Relaxed structures from a DFT study of these cases:
- Mo(CO)6 adsorbed on a full inhibitor layer of pyrrole (bound by pyrrole → C4H4N* + ½ H2; 4.6 per nm²) on bare Mo(110)
- the reaction [C4H4N]* + Mo(CO)6 → [C4H4N]Mo(CO)5* + CO at a full inhibitor layer of pyrrole (bound by pyrrole → C4H4N* + ½ H2; 4.6 per nm²) on bare Mo(110)
- the reaction Mo(CO)6 → Mo(CO)5* + CO* at a full inhibitor layer of pyrrole (bound by pyrrole → C4H4N* + ½ H2; 4.6 per nm²) on bare Mo(110)
- Mo(CO)6 adsorbed on a full inhibitor layer of pyrrole (bound by pyrrole → C4H4N* + ½ H2; 4.6 per nm²), less one molecule per cell, on bare Mo(110)

They can include metastable forms and reference structures, such as a clean host or a free molecule. Learned potentials proposed many of the starting structures, and made any amorphous part.

A slab (C34H28Mo89N7O6), relaxed in r2SCAN+rVV10 with the first 44 atoms held:
164
Lattice="12.9631 0 0 -6.1003 11.8623 0 0 0 30" pbc="T T F"
Mo 6.482 0 6
Mo 9.15 0.539 6
Mo 11.819 1.078 6
Mo 1.525 1.618 6
Mo 4.194 2.157 6
Mo 6.863 2.696 6
Mo 9.532 3.235 6
Mo -0.762 3.774 6
Mo 1.906 4.314 6
Mo 4.575 4.853 6
Mo 7.244 5.392 6
Mo -3.05 5.931 6
Mo -0.381 6.47 6
Mo 2.288 7.01 6
Mo 4.957 7.549 6
Mo 7.625 8.088 6
Mo -2.669 8.627 6
Mo 0 9.166 6
Mo 2.669 9.706 6
Mo 5.338 10.245 6
Mo -4.957 10.784 6
Mo -2.288 11.323 6
Mo 0 0 8.223
Mo 2.669 0.539 8.223
Mo 5.338 1.078 8.223
Mo 8.007 1.618 8.223
Mo 10.676 2.157 8.223
Mo 0.381 2.696 8.223
Mo 3.05 3.235 8.223
Mo 5.719 3.774 8.223
Mo 8.388 4.314 8.223
Mo -1.906 4.853 8.223
Mo 0.763 5.392 8.223
Mo 3.431 5.931 8.223
Mo 6.1 6.47 8.223
Mo 8.769 7.01 8.223
Mo -1.525 7.549 8.223
Mo 1.144 8.088 8.223
Mo 3.813 8.627 8.223
Mo 6.482 9.166 8.223
Mo -3.813 9.706 8.223
Mo -1.144 10.245 8.223
Mo 1.525 10.784 8.223
Mo 4.194 11.323 8.223
Mo 9.155 0.543 10.437
Mo 1.534 1.589 10.434
Mo 6.843 2.706 10.435
Mo 4.56 4.864 10.448
Mo 9.904 5.934 10.37
Mo -0.003 9.173 10.416
Mo 5.336 10.274 10.408
Mo -4.955 10.766 10.45
Mo 11.81 1.076 10.485
Mo 4.174 2.144 10.459
Mo 9.521 3.222 10.484
Mo -0.76 3.783 10.459
Mo 1.907 4.301 10.497
Mo 7.235 5.367 10.461
Mo -0.383 6.459 10.453
Mo 2.273 7.018 10.45
Mo 4.942 7.555 10.482
Mo 7.62 8.083 10.466
Mo -2.663 8.635 10.472
Mo 2.68 9.718 10.477
Mo -2.281 11.291 10.485
Mo 0.39 11.859 10.459
Mo 8.776 6.982 12.545
Mo -1.503 7.549 12.519
Mo 1.513 10.768 12.545
Mo 2.61 0.528 12.569
Mo 10.671 2.102 12.629
Mo 0.349 2.723 12.619
Mo 3.01 3.206 12.616
Mo 5.64 3.755 12.592
Mo -1.943 4.889 12.567
Mo 1.131 8.099 12.607
Mo 3.885 8.669 12.635
Mo 6.521 9.183 12.573
Mo -1.158 10.293 12.629
Mo 6.866 11.786 12.618
Mo 5.344 1.061 12.687
Mo 7.965 1.643 12.662
Mo 8.474 4.312 12.653
Mo 3.374 5.931 12.664
Mo 4.199 11.317 12.729
Mo 0.732 5.448 12.81
Mo 6.12 6.448 12.755
Mo -3.781 9.56 12.859
H 0.111 0.855 14.287
N 1.898 2.132 14.31
N -0.964 3.029 14.34
N 7.652 3.333 14.404
N 3.197 7.667 14.396
C 1.264 0.821 14.5
N -2.24 9.774 14.519
C 6.265 3.667 14.64
C -0.975 4.433 14.571
C 7.752 6.563 14.628
C 1.835 8.058 14.643
C 5.556 2.391 14.724
H 0.05 4.814 14.721
H -1.807 7.652 14.699
C 8.516 7.819 14.669
C 6.208 8.218 14.687
C 7.504 8.899 14.683
C 6.57 1.344 14.783
C 7.866 1.981 14.771
C 3.384 6.322 14.783
C 1.086 6.812 14.785
N 6.37 6.817 14.774
N 3.924 10.966 14.831
C 2.071 5.741 14.886
C -1.543 8.668 15.017
H 1.787 10.983 15.003
H 8.132 5.669 15.11
C 11.101 2.459 15.196
H 5.335 8.638 15.169
H -2.329 11.799 15.205
H 6.382 0.407 15.283
H 11.009 1.382 15.28
H 4.633 2.279 15.273
H 6.069 4.495 15.314
H 4.289 6.019 15.295
H 1.704 8.879 15.337
H 7.654 9.764 15.316
H 8.708 1.677 15.372
H 0.173 6.77 15.36
H -3.616 7.872 15.358
C -1.894 10.826 15.352
C 2.389 2.496 15.537
H 1.874 4.847 15.46
H 5.949 10.94 15.491
C 2.739 10.991 15.523
H 2.99 3.385 15.643
C -1.921 4.672 15.629
C 4.916 10.964 15.79
C 1.417 0.509 15.885
C 10.503 3.454 15.996
H -2.129 5.634 16.077
C -0.855 9.011 16.169
C -1.072 10.386 16.374
H -5.115 11.517 16.379
C 2.124 1.532 16.499
H 9.745 3.284 16.745
H -0.257 8.357 16.784
C 2.958 11.018 16.884
C 4.366 11.008 17.056
H -0.685 10.991 17.181
H 2.426 1.578 17.535
O 7.295 5.078 17.534
O 3.201 7.672 17.465
H 2.202 11.031 17.655
O 7.545 9.61 17.845
C 4.178 7.551 18.038
H 4.909 11.048 17.989
C 6.732 5.891 18.106
C 6.902 8.79 18.313
Mo 5.826 7.328 19.268
C 4.802 5.853 20.263
C 4.997 8.767 20.471
C 7.359 7.127 20.606
O 4.242 5.023 20.813
O 4.547 9.58 21.134
O 8.206 7.02 21.366

A slab (C34H28Mo89N7O6), relaxed in r2SCAN+rVV10 with the first 44 atoms held:
164
Lattice="12.9631 0 0 -6.1003 11.8623 0 0 0 30" pbc="T T F"
Mo 6.482 0 6
Mo 9.15 0.539 6
Mo 11.819 1.078 6
Mo 1.525 1.618 6
Mo 4.194 2.157 6
Mo 6.863 2.696 6
Mo 9.532 3.235 6
Mo -0.762 3.774 6
Mo 1.906 4.314 6
Mo 4.575 4.853 6
Mo 7.244 5.392 6
Mo -3.05 5.931 6
Mo -0.381 6.47 6
Mo 2.288 7.01 6
Mo 4.957 7.549 6
Mo 7.625 8.088 6
Mo -2.669 8.627 6
Mo 0 9.166 6
Mo 2.669 9.706 6
Mo 5.338 10.245 6
Mo -4.957 10.784 6
Mo -2.288 11.323 6
Mo 0 0 8.223
Mo 2.669 0.539 8.223
Mo 5.338 1.078 8.223
Mo 8.007 1.618 8.223
Mo 10.676 2.157 8.223
Mo 0.381 2.696 8.223
Mo 3.05 3.235 8.223
Mo 5.719 3.774 8.223
Mo 8.388 4.314 8.223
Mo -1.906 4.853 8.223
Mo 0.763 5.392 8.223
Mo 3.431 5.931 8.223
Mo 6.1 6.47 8.223
Mo 8.769 7.01 8.223
Mo -1.525 7.549 8.223
Mo 1.144 8.088 8.223
Mo 3.813 8.627 8.223
Mo 6.482 9.166 8.223
Mo -3.813 9.706 8.223
Mo -1.144 10.245 8.223
Mo 1.525 10.784 8.223
Mo 4.194 11.323 8.223
Mo 9.154 0.545 10.437
Mo 6.842 2.702 10.431
Mo 4.564 4.859 10.444
Mo -3.05 5.929 10.385
Mo -0.386 6.465 10.43
Mo 2.282 7.025 10.432
Mo -0.008 9.175 10.412
Mo 5.328 10.273 10.417
Mo 11.817 1.091 10.501
Mo 1.527 1.601 10.457
Mo 4.178 2.14 10.464
Mo 9.522 3.222 10.481
Mo -0.763 3.778 10.457
Mo 1.919 4.29 10.473
Mo 7.236 5.368 10.457
Mo 4.939 7.555 10.489
Mo 7.617 8.085 10.465
Mo -2.668 8.633 10.475
Mo 2.679 9.709 10.483
Mo -4.955 10.769 10.452
Mo -2.287 11.293 10.485
Mo 0.39 11.855 10.455
Mo 8.761 6.993 12.546
Mo -1.498 7.532 12.521
Mo 1.508 10.755 12.541
Mo 2.614 0.528 12.58
Mo 7.96 1.643 12.646
Mo 10.679 2.097 12.644
Mo 3.014 3.194 12.607
Mo 5.649 3.752 12.605
Mo 8.464 4.297 12.645
Mo -1.96 4.873 12.578
Mo 1.129 8.095 12.594
Mo 6.509 9.19 12.575
Mo -1.171 10.29 12.629
Mo 6.875 11.791 12.607
Mo 5.348 1.056 12.687
Mo 0.286 2.832 12.727
Mo 0.795 5.418 12.653
Mo 3.378 5.94 12.658
Mo 6.115 6.43 12.744
Mo 3.878 8.659 12.681
Mo 4.192 11.333 12.699
Mo -3.786 9.543 12.862
H 0.098 0.868 14.253
N 1.88 2.138 14.308
N 7.678 3.312 14.417
N 3.116 7.579 14.422
C 1.254 0.819 14.476
N -1.118 3.029 14.491
H -0.98 5.19 14.499
N -2.251 9.748 14.515
C 7.734 6.543 14.604
C 1.745 7.947 14.643
C 6.293 3.639 14.66
C 0.999 6.696 14.729
H -1.876 7.616 14.691
C 8.474 7.816 14.664
C 6.154 8.161 14.673
C 7.438 8.872 14.692
C 6.598 1.318 14.781
C 7.895 1.955 14.762
C 5.586 2.367 14.75
C -1.558 4.317 14.848
C 1.98 5.631 14.816
C 3.295 6.226 14.788
N 6.346 6.766 14.762
N 3.851 10.836 14.76
H 1.7 10.853 14.883
C -1.571 8.624 15
H 8.134 5.655 15.08
H 5.274 8.554 15.165
H -2.296 11.771 15.212
H 6.418 0.378 15.277
H 8.759 1.652 15.333
H 4.662 2.253 15.299
H 6.093 4.486 15.314
H 1.739 4.701 15.31
H 4.195 5.909 15.297
H 0.073 6.627 15.279
H 1.583 8.76 15.34
C -1.877 10.789 15.348
H 11.436 1.123 15.392
C 11.286 2.19 15.424
H -3.671 7.872 15.37
H 7.565 9.722 15.352
C 2.647 10.848 15.419
C 2.386 2.475 15.538
H 5.855 10.779 15.477
H 2.979 3.365 15.663
C 4.814 10.793 15.748
C 1.417 0.48 15.853
C 10.663 4.26 16.026
C -0.87 8.949 16.151
H -5.116 11.478 16.332
C 10.581 2.912 16.383
C -1.054 10.328 16.362
C 2.129 1.491 16.482
H 10.247 5.111 16.545
H -0.29 8.276 16.761
C 2.825 10.816 16.784
C 4.229 10.787 16.995
H 10.067 2.481 17.23
H -0.646 10.923 17.165
H 2.439 1.519 17.516
H 2.049 10.809 17.533
O 3.784 4.68 17.59
O 8.16 6.426 17.656
O 7.203 1.788 17.818
H 4.745 10.762 17.943
C 4.73 4.617 18.229
C 7.508 5.692 18.237
C 6.933 2.755 18.36
Mo 6.388 4.432 19.419
C 5.799 6.07 20.509
C 8.033 4.189 20.626
C 5.312 3.232 20.686
O 5.465 6.976 21.117
O 8.949 4.042 21.29
O 4.712 2.573 21.4

A slab (C33H28Mo89N7O5), relaxed in r2SCAN+rVV10 with the first 44 atoms held:
162
Lattice="12.9631 0 0 -6.1003 11.8623 0 0 0 30" pbc="T T F"
Mo 6.482 0 6
Mo 9.15 0.539 6
Mo 11.819 1.078 6
Mo 1.525 1.618 6
Mo 4.194 2.157 6
Mo 6.863 2.696 6
Mo 9.532 3.235 6
Mo -0.762 3.774 6
Mo 1.906 4.314 6
Mo 4.575 4.853 6
Mo 7.244 5.392 6
Mo -3.05 5.931 6
Mo -0.381 6.47 6
Mo 2.288 7.01 6
Mo 4.957 7.549 6
Mo 7.625 8.088 6
Mo -2.669 8.627 6
Mo 0 9.166 6
Mo 2.669 9.706 6
Mo 5.338 10.245 6
Mo -4.957 10.784 6
Mo -2.288 11.323 6
Mo 0 0 8.223
Mo 2.669 0.539 8.223
Mo 5.338 1.078 8.223
Mo 8.007 1.618 8.223
Mo 10.676 2.157 8.223
Mo 0.381 2.696 8.223
Mo 3.05 3.235 8.223
Mo 5.719 3.774 8.223
Mo 8.388 4.314 8.223
Mo -1.906 4.853 8.223
Mo 0.763 5.392 8.223
Mo 3.431 5.931 8.223
Mo 6.1 6.47 8.223
Mo 8.769 7.01 8.223
Mo -1.525 7.549 8.223
Mo 1.144 8.088 8.223
Mo 3.813 8.627 8.223
Mo 6.482 9.166 8.223
Mo -3.813 9.706 8.223
Mo -1.144 10.245 8.223
Mo 1.525 10.784 8.223
Mo 4.194 11.323 8.223
Mo 9.153 0.543 10.443
Mo 6.844 2.701 10.431
Mo -0.764 3.779 10.447
Mo 4.567 4.858 10.439
Mo 9.908 5.938 10.384
Mo -0.38 6.469 10.427
Mo -0.007 9.175 10.421
Mo 5.304 10.258 10.439
Mo -4.953 10.767 10.445
Mo 0.389 11.861 10.449
Mo 11.824 1.103 10.486
Mo 1.53 1.602 10.452
Mo 4.18 2.139 10.466
Mo 9.523 3.224 10.472
Mo 1.924 4.286 10.469
Mo 7.231 5.369 10.458
Mo 2.29 7.032 10.451
Mo 4.942 7.536 10.494
Mo 7.614 8.083 10.462
Mo -2.666 8.634 10.477
Mo 2.67 9.693 10.493
Mo -2.284 11.293 10.485
Mo -1.5 7.531 12.521
Mo 2.622 0.521 12.578
Mo 7.968 1.654 12.644
Mo 3.013 3.18 12.603
Mo 5.647 3.759 12.602
Mo 8.46 4.302 12.63
Mo -1.969 4.874 12.556
Mo 0.776 5.392 12.637
Mo 8.734 6.997 12.556
Mo 1.133 8.081 12.616
Mo 6.492 9.189 12.557
Mo -1.159 10.295 12.632
Mo 1.512 10.754 12.551
Mo 4.222 11.363 12.627
Mo 6.88 11.795 12.587
Mo 5.358 1.06 12.686
Mo 10.692 2.109 12.65
Mo 0.298 2.823 12.716
Mo 3.364 5.936 12.655
Mo 6.1 6.414 12.763
Mo 3.894 8.698 12.862
Mo -3.789 9.531 12.867
H 0.099 0.818 14.263
N 1.875 2.1 14.304
N 7.689 3.33 14.407
H -1.007 5.169 14.403
N 3.08 7.415 14.438
C 1.253 0.78 14.47
N -1.103 3.001 14.476
N -2.235 9.728 14.503
N 3.722 10.329 14.527
C 6.303 3.64 14.644
C 7.727 6.597 14.595
C 8.453 7.892 14.647
C 6.109 8.199 14.591
C 7.41 8.94 14.623
H 1.534 10.281 14.611
C 5.607 2.362 14.741
H -1.911 7.587 14.666
C 1.715 7.811 14.669
C 6.632 1.325 14.772
C 7.923 1.982 14.762
C -1.566 4.291 14.795
C 1.902 5.498 14.839
C 3.23 6.057 14.789
C 0.951 6.574 14.758
N 6.33 6.8 14.862
C -1.571 8.587 14.974
C 2.471 10.682 15.03
H 8.159 5.737 15.094
H 5.272 8.59 15.149
H 6.46 0.37 15.241
H -2.264 11.74 15.233
H 8.796 1.701 15.331
H 4.693 2.246 15.306
H 6.101 4.471 15.316
H 1.645 4.557 15.3
H 4.131 5.693 15.261
H 0.018 6.524 15.297
H 7.508 9.775 15.305
H -3.719 7.967 15.384
H 1.583 8.573 15.428
H 5.684 10.602 15.352
C -1.858 10.751 15.357
H 11.548 1.132 15.471
C 11.379 2.193 15.481
C 2.402 2.421 15.529
C 4.626 10.712 15.512
H 3.003 3.304 15.658
C 1.434 0.428 15.843
C 10.723 4.272 16.009
C -0.883 8.885 16.141
C 2.589 11.205 16.3
H -5.085 11.419 16.324
C 10.696 2.939 16.433
C -1.054 10.261 16.373
C 2.158 1.431 16.469
H 10.311 5.131 16.515
C 3.967 11.227 16.603
H -0.327 8.196 16.756
H 1.78 11.519 16.941
H -0.666 10.832 17.203
H 10.226 2.552 17.324
Mo 5.934 6.552 17.317
C 4.169 7.609 17.337
C 4.825 4.864 17.425
H 2.49 1.453 17.496
O 3.151 8.101 17.526
H 4.429 11.578 17.514
O 4.214 3.911 17.644
C 7.521 5.322 17.637
C 7.067 8.249 17.59
O 7.663 9.174 17.916
O 8.324 4.574 17.977
C 5.771 6.569 19.263
O 5.681 6.581 20.412

A slab (C30H24Mo89N6O6), relaxed in r2SCAN+rVV10 with the first 44 atoms held:
155
Lattice="12.9631 0 0 -6.1003 11.8623 0 0 0 27.5" pbc="T T F"
Mo 6.482 0 6
Mo 9.15 0.539 6
Mo 11.819 1.078 6
Mo 1.525 1.618 6
Mo 4.194 2.157 6
Mo 6.863 2.696 6
Mo 9.532 3.235 6
Mo -0.762 3.774 6
Mo 1.906 4.314 6
Mo 4.575 4.853 6
Mo 7.244 5.392 6
Mo -3.05 5.931 6
Mo -0.381 6.47 6
Mo 2.288 7.01 6
Mo 4.957 7.549 6
Mo 7.625 8.088 6
Mo -2.669 8.627 6
Mo 0 9.166 6
Mo 2.669 9.706 6
Mo 5.338 10.245 6
Mo -4.957 10.784 6
Mo -2.288 11.323 6
Mo 0 0 8.223
Mo 2.669 0.539 8.223
Mo 5.338 1.078 8.223
Mo 8.007 1.618 8.223
Mo 10.676 2.157 8.223
Mo 0.381 2.696 8.223
Mo 3.05 3.235 8.223
Mo 5.719 3.774 8.223
Mo 8.388 4.314 8.223
Mo -1.906 4.853 8.223
Mo 0.763 5.392 8.223
Mo 3.431 5.931 8.223
Mo 6.1 6.47 8.223
Mo 8.769 7.01 8.223
Mo -1.525 7.549 8.223
Mo 1.144 8.088 8.223
Mo 3.813 8.627 8.223
Mo 6.482 9.166 8.223
Mo -3.813 9.706 8.223
Mo -1.144 10.245 8.223
Mo 1.525 10.784 8.223
Mo 4.194 11.323 8.223
Mo 9.15 0.531 10.433
Mo 1.528 1.591 10.422
Mo 6.86 2.688 10.427
Mo 9.495 3.253 10.419
Mo 4.592 4.862 10.438
Mo -3.024 5.931 10.408
Mo 2.294 6.995 10.44
Mo 5.333 10.269 10.402
Mo 11.813 1.063 10.47
Mo 4.178 2.158 10.461
Mo -0.788 3.787 10.467
Mo 1.909 4.308 10.456
Mo 7.244 5.394 10.465
Mo -0.374 6.466 10.483
Mo 4.939 7.556 10.466
Mo 7.62 8.088 10.457
Mo -2.663 8.63 10.484
Mo -0.009 9.142 10.45
Mo 2.666 9.703 10.486
Mo -4.944 10.781 10.475
Mo -2.295 11.302 10.498
Mo 0.364 11.848 10.452
Mo 6.475 9.206 12.537
Mo 12.882 0.048 12.645
Mo 2.733 0.514 12.618
Mo 7.969 1.611 12.615
Mo 10.561 2.129 12.625
Mo 0.469 2.654 12.591
Mo 3.049 3.189 12.563
Mo 5.726 3.778 12.628
Mo 8.392 4.375 12.605
Mo -1.868 4.728 12.64
Mo 3.453 5.889 12.599
Mo 8.8 6.995 12.552
Mo -1.505 7.487 12.62
Mo 3.809 8.739 12.636
Mo -1.107 10.251 12.631
Mo 1.463 10.781 12.556
Mo 5.339 1.111 12.712
Mo 1.156 8.009 12.697
Mo 4.163 11.312 12.718
Mo 0.794 5.362 12.761
Mo 6.106 6.513 12.751
Mo -3.93 9.667 12.818
N -0.307 1.511 14.393
N 7.475 3.616 14.416
N 2.986 7.815 14.383
N -3.063 10.713 14.501
C 11.256 1.847 14.613
C 11.127 3.322 14.592
C -0.427 3.841 14.611
C 6.195 8.214 14.641
C 7.405 9.06 14.649
C 6.551 1.514 14.74
C 7.819 2.243 14.674
C 0.461 2.67 14.709
C 6.106 3.817 14.742
C 3.444 6.478 14.657
C 7.939 6.775 14.697
C 8.535 8.107 14.664
C 5.483 2.515 14.775
C 2.247 5.659 14.769
C 1.113 6.588 14.831
N 6.537 6.852 14.768
O -1.766 7.044 14.817
C 1.628 7.942 14.783
H -1.37 9.417 14.806
N 3.733 10.895 14.771
H 1.571 10.973 14.8
H 1.559 0.285 15.078
H 5.288 8.537 15.137
C -1.835 10.369 15.063
H 10.376 3.766 15.241
H 8.406 5.929 15.186
C -3.53 11.791 15.227
H 6.451 0.595 15.296
H 4.537 2.322 15.265
H -0.215 4.68 15.258
H 2.243 4.726 15.321
H 5.805 4.702 15.286
H 4.309 6.37 15.305
H -3.572 8.336 15.278
H 7.44 9.922 15.305
H 10.74 1.256 15.364
H 8.62 2.053 15.384
H 1.32 2.603 15.369
H 0.26 6.364 15.446
C 2.5 10.931 15.371
H 1.353 8.745 15.457
H 5.703 10.82 15.588
C 4.648 10.807 15.799
C -1.917 6.863 15.956
C -1.577 11.186 16.165
C 3.46 0.223 16.266
C 2.612 10.866 16.743
H -0.727 11.104 16.826
H 3.316 0.978 17.024
C 4.003 10.793 17.016
O 8.668 4.257 17.486
H 1.805 10.863 17.459
C 9.433 5.088 17.647
O 0.209 4.419 17.995
C -0.635 5.188 17.973
Mo -2.143 6.584 17.953
C -3.658 7.99 17.969
O -4.49 8.768 17.988
H 4.474 10.747 17.986
C -0.762 8.073 18.258
O 0.008 8.901 18.414
C -2.358 6.354 19.992
O -2.475 6.23 21.12

A slab (C30H24Mo89N6O6), relaxed in r2SCAN+rVV10 with the first 44 atoms held:
155
Lattice="12.9631 0 0 -6.1003 11.8623 0 0 0 27.5" pbc="T T F"
Mo 6.482 0 6
Mo 9.15 0.539 6
Mo 11.819 1.078 6
Mo 1.525 1.618 6
Mo 4.194 2.157 6
Mo 6.863 2.696 6
Mo 9.532 3.235 6
Mo -0.762 3.774 6
Mo 1.906 4.314 6
Mo 4.575 4.853 6
Mo 7.244 5.392 6
Mo -3.05 5.931 6
Mo -0.381 6.47 6
Mo 2.288 7.01 6
Mo 4.957 7.549 6
Mo 7.625 8.088 6
Mo -2.669 8.627 6
Mo 0 9.166 6
Mo 2.669 9.706 6
Mo 5.338 10.245 6
Mo -4.957 10.784 6
Mo -2.288 11.323 6
Mo 0 0 8.223
Mo 2.669 0.539 8.223
Mo 5.338 1.078 8.223
Mo 8.007 1.618 8.223
Mo 10.676 2.157 8.223
Mo 0.381 2.696 8.223
Mo 3.05 3.235 8.223
Mo 5.719 3.774 8.223
Mo 8.388 4.314 8.223
Mo -1.906 4.853 8.223
Mo 0.763 5.392 8.223
Mo 3.431 5.931 8.223
Mo 6.1 6.47 8.223
Mo 8.769 7.01 8.223
Mo -1.525 7.549 8.223
Mo 1.144 8.088 8.223
Mo 3.813 8.627 8.223
Mo 6.482 9.166 8.223
Mo -3.813 9.706 8.223
Mo -1.144 10.245 8.223
Mo 1.525 10.784 8.223
Mo 4.194 11.323 8.223
Mo 9.153 0.533 10.435
Mo 1.526 1.589 10.423
Mo 6.856 2.692 10.424
Mo 9.499 3.252 10.428
Mo 4.586 4.867 10.441
Mo -3.033 5.915 10.396
Mo 2.292 6.999 10.439
Mo 0.004 9.159 10.43
Mo 5.336 10.268 10.411
Mo 11.815 1.059 10.47
Mo 4.175 2.159 10.458
Mo -0.79 3.785 10.467
Mo 1.907 4.315 10.461
Mo 7.241 5.393 10.47
Mo -0.383 6.466 10.477
Mo 4.938 7.557 10.473
Mo 7.618 8.084 10.461
Mo -2.658 8.624 10.482
Mo 2.672 9.71 10.484
Mo -4.942 10.774 10.479
Mo -2.295 11.3 10.495
Mo 0.364 11.851 10.455
Mo -1.511 7.49 12.546
Mo 2.731 0.506 12.618
Mo 7.966 1.611 12.62
Mo 10.567 2.128 12.629
Mo 0.471 2.647 12.577
Mo 3.044 3.202 12.559
Mo 5.717 3.779 12.622
Mo 8.397 4.361 12.613
Mo 3.426 5.902 12.628
Mo 8.841 6.962 12.564
Mo 3.808 8.73 12.638
Mo 6.502 9.189 12.558
Mo -1.119 10.246 12.633
Mo 1.465 10.787 12.557
Mo 12.895 0.04 12.651
Mo 5.328 1.11 12.702
Mo -1.859 4.745 12.672
Mo 6.099 6.502 12.746
Mo 1.14 8.037 12.662
Mo 4.17 11.304 12.72
Mo 0.756 5.376 12.767
Mo -3.911 9.628 12.826
N -0.293 1.526 14.388
N 7.491 3.565 14.42
N 2.957 7.824 14.393
N -2.997 10.609 14.507
C 11.266 1.841 14.617
C 11.118 3.312 14.611
C -0.45 3.86 14.638
C 6.263 8.171 14.638
C 6.523 1.489 14.75
C 7.805 2.19 14.69
C 0.458 2.697 14.698
C 6.12 3.796 14.73
C 3.329 6.472 14.695
C 7.954 6.671 14.71
C 1.596 8.031 14.75
C 8.605 7.972 14.701
C 7.509 8.976 14.66
C 5.475 2.508 14.774
C 2.08 5.726 14.789
C 0.989 6.717 14.81
N 6.554 6.798 14.76
N 3.786 10.888 14.781
H 1.64 11.079 14.844
H -1.38 9.248 14.887
H 1.669 0.251 15.024
H 5.371 8.52 15.145
C -1.799 10.231 15.1
H 8.384 5.794 15.175
C -3.424 11.741 15.18
H 6.393 0.566 15.293
H 4.522 2.336 15.256
H 1.326 2.635 15.348
H 10.353 3.743 15.252
H -0.258 4.688 15.308
H 5.834 4.69 15.267
H 0.067 6.561 15.349
H -3.475 8.143 15.302
H 7.556 9.827 15.331
H 10.76 1.234 15.361
H 8.61 1.978 15.388
H 2.021 4.804 15.354
H 4.178 6.321 15.357
H 1.346 8.867 15.391
C 2.568 10.979 15.406
H 5.768 10.726 15.556
C 4.717 10.761 15.789
C 3.563 0.167 16.225
C -1.518 11.079 16.176
O -2.049 6.25 16.345
C 2.706 10.909 16.775
H -0.686 10.979 16.857
H 3.445 0.954 16.954
C 4.098 10.775 17.019
C -2.787 6.143 17.215
H 1.914 10.949 17.507
O 7.326 3.498 17.594
O 6.864 8.124 17.668
C 7.903 4.395 17.999
C 7.604 7.342 18.042
H 4.587 10.706 17.979
Mo 8.937 5.974 18.829
C 10.255 4.642 19.661
C -3.008 7.524 19.706
O -1.972 3.905 20.126
O -2.437 8.385 20.191
C 7.748 5.826 20.502
O 7.097 5.746 21.435

A slab (C24H24Mo88N6), relaxed in r2SCAN+rVV10 with the first 44 atoms held:
142
Lattice="12.9631 0 0 -6.1003 11.8623 0 0 0 25" pbc="T T F"
Mo 6.482 0 6
Mo 9.15 0.539 6
Mo 11.819 1.078 6
Mo 1.525 1.618 6
Mo 4.194 2.157 6
Mo 6.863 2.696 6
Mo 9.532 3.235 6
Mo -0.762 3.774 6
Mo 1.906 4.314 6
Mo 4.575 4.853 6
Mo 7.244 5.392 6
Mo -3.05 5.931 6
Mo -0.381 6.47 6
Mo 2.288 7.01 6
Mo 4.957 7.549 6
Mo 7.625 8.088 6
Mo -2.669 8.627 6
Mo 0 9.166 6
Mo 2.669 9.706 6
Mo 5.338 10.245 6
Mo -4.957 10.784 6
Mo -2.288 11.323 6
Mo 0 0 8.223
Mo 2.669 0.539 8.223
Mo 5.338 1.078 8.223
Mo 8.007 1.618 8.223
Mo 10.676 2.157 8.223
Mo 0.381 2.696 8.223
Mo 3.05 3.235 8.223
Mo 5.719 3.774 8.223
Mo 8.388 4.314 8.223
Mo -1.906 4.853 8.223
Mo 0.763 5.392 8.223
Mo 3.431 5.931 8.223
Mo 6.1 6.47 8.223
Mo 8.769 7.01 8.223
Mo -1.525 7.549 8.223
Mo 1.144 8.088 8.223
Mo 3.813 8.627 8.223
Mo 6.482 9.166 8.223
Mo -3.813 9.706 8.223
Mo -1.144 10.245 8.223
Mo 1.525 10.784 8.223
Mo 4.194 11.323 8.223
Mo 9.155 0.531 10.431
Mo 1.527 1.589 10.423
Mo 6.861 2.691 10.427
Mo 9.499 3.253 10.432
Mo 4.587 4.866 10.44
Mo -3.035 5.915 10.398
Mo 2.292 6.997 10.441
Mo 0.006 9.159 10.428
Mo 5.338 10.264 10.412
Mo 11.814 1.06 10.467
Mo 4.175 2.16 10.46
Mo -0.789 3.787 10.467
Mo 1.905 4.314 10.459
Mo 7.24 5.393 10.474
Mo -0.384 6.469 10.476
Mo 4.937 7.557 10.473
Mo 7.616 8.084 10.463
Mo -2.659 8.624 10.482
Mo 2.673 9.709 10.482
Mo -4.945 10.774 10.48
Mo -2.295 11.3 10.495
Mo 0.365 11.852 10.452
Mo -1.514 7.492 12.546
Mo 2.735 0.495 12.616
Mo 7.973 1.603 12.615
Mo 10.563 2.133 12.629
Mo 0.468 2.645 12.57
Mo 3.042 3.202 12.559
Mo 5.722 3.771 12.633
Mo 8.386 4.372 12.621
Mo 3.429 5.892 12.623
Mo 8.847 6.958 12.571
Mo 3.799 8.733 12.633
Mo 6.506 9.18 12.565
Mo -1.105 10.244 12.629
Mo 1.467 10.788 12.553
Mo 12.891 0.043 12.65
Mo 5.328 1.11 12.703
Mo -1.853 4.751 12.673
Mo 6.093 6.506 12.748
Mo 1.142 8.033 12.67
Mo 4.176 11.303 12.713
Mo 0.753 5.383 12.771
Mo -3.927 9.641 12.829
N -0.304 1.536 14.385
N 7.437 3.597 14.416
N 2.93 7.852 14.39
N -3.037 10.67 14.497
C 11.257 1.856 14.621
C 11.111 3.326 14.611
C -0.455 3.874 14.632
C 6.287 8.15 14.643
C 6.513 1.499 14.746
C 7.781 2.225 14.676
C 0.453 2.707 14.688
C 6.07 3.802 14.747
C 3.317 6.499 14.681
C 8 6.669 14.729
C 8.631 7.975 14.72
C 7.526 8.968 14.669
C 5.448 2.501 14.778
C 2.074 5.739 14.784
C 0.976 6.726 14.812
N 6.597 6.781 14.752
C 1.572 8.045 14.76
H -1.4 9.309 14.805
N 3.791 10.9 14.774
H 1.647 11.103 14.834
C -1.812 10.293 15.045
H 1.625 0.277 15.088
H 8.435 5.806 15.214
H 5.392 8.487 15.154
C -3.473 11.753 15.234
H 6.404 0.577 15.295
H 4.495 2.308 15.253
H 1.316 2.643 15.343
H 10.352 3.759 15.257
H -0.259 4.688 15.318
H 5.768 4.693 15.279
H -3.449 8.156 15.32
H 7.561 9.822 15.337
H 10.749 1.248 15.362
H 8.588 2.035 15.38
H 2.027 4.823 15.36
H 4.157 6.36 15.358
H 0.055 6.561 15.357
H 1.309 8.883 15.392
C 2.573 10.992 15.398
H 5.771 10.729 15.547
C 4.721 10.765 15.782
C -1.531 11.091 16.156
C 3.53 0.153 16.27
C 2.709 10.918 16.767
H -0.684 10.976 16.817
H 3.413 0.907 17.034
C 4.101 10.777 17.013
H 1.918 10.96 17.5
H 4.588 10.708 17.973
